Relaxed point defects in CrLiTe2 (R-3m)

Each is one defect in a periodic cell, named by the atoms that it adds and removes. Nearby atoms may have rearranged, and its site needn't be the most stable one. Unless it was free, the lattice is the bulk crystal's, which may come from another functional.

One interstitial H atom (Cr8HLi8Te16, net moment 1 μB), relaxed in r2SCAN+rVV10 with the lattice free:
33
Lattice="-4.0175 -6.9584 0.0001 8.0349 0 0 0.0001 -18.5558 13.4035" pbc="T T T"
Cr 2.001 -3.486 0.174
Te 2.001 -5.907 1.475
Te -2.017 -5.806 1.456
Te -0.096 -2.276 1.475
Te 4.097 -2.276 1.475
H 2.001 -3.486 1.74
Li 6.018 -8.081 3.323
Li 4.048 -4.668 3.323
Li 7.988 -4.668 3.323
Li 2.001 -8.125 3.464
Te 6.018 -10.445 5.149
Te 0.005 -13.916 5.193
Te 3.996 -13.916 5.193
Te 2.001 -10.461 5.193
Cr -2.017 -12.757 6.679
Cr 2.001 -12.764 6.719
Cr -0.015 -9.289 6.679
Cr 4.016 -9.289 6.679
Te -2.017 -15.084 8.169
Te 2.001 -15.099 8.2
Te -0.021 -11.597 8.2
Te 4.022 -11.597 8.2
Li 6.018 -17.376 10.034
Li 4.033 -13.938 10.034
Li 8.003 -13.938 10.034
Li 2.001 -17.403 10.141
Te 6.018 -19.723 11.83
Te 0.045 -23.171 11.914
Te 3.956 -23.171 11.914
Te 2.001 -19.784 11.914
Cr -2.017 -22.037 13.344
Cr -0.013 -18.566 13.344
Cr 4.014 -18.566 13.344
